Relaxed point defects in Zr3Ir3SiP2 (P-62m)

Each is one defect in a periodic cell, named by the atoms that it adds and removes. Nearby atoms may have rearranged, and its site needn't be the most stable one. Unless it was free, the lattice is the bulk crystal's, which may come from another functional.

One interstitial H atom (HIr6P4Si2Zr6), relaxed in PBEsol with the lattice free:
19
Lattice="3.2525 5.511 0.0181 3.2525 -5.511 0.0181 -0.0465 0 -7.7493" pbc="T T T"
P 3.12 -1.802 -5.871
Ir 4.764 0.04 -5.913
P 3.12 1.882 -5.871
Ir 3.95 -4.066 -5.828
Ir 3.95 4.145 -5.828
H 4.674 0.04 -4.162
Zr 5.074 -2.247 -3.905
Si 0.08 0.04 -3.894
Zr 2.64 0.04 -3.913
Zr 5.074 2.327 -3.905
P 3.172 -1.794 -1.975
Ir 4.835 0.04 -1.999
P 3.172 1.873 -1.975
Ir 3.998 -4.055 -1.944
Ir 3.998 4.134 -1.944
Zr 2.659 0.04 -0.057
Si 3.229 -5.471 -0.036
Zr 5.071 -2.253 -0.034
Zr 5.071 2.332 -0.034
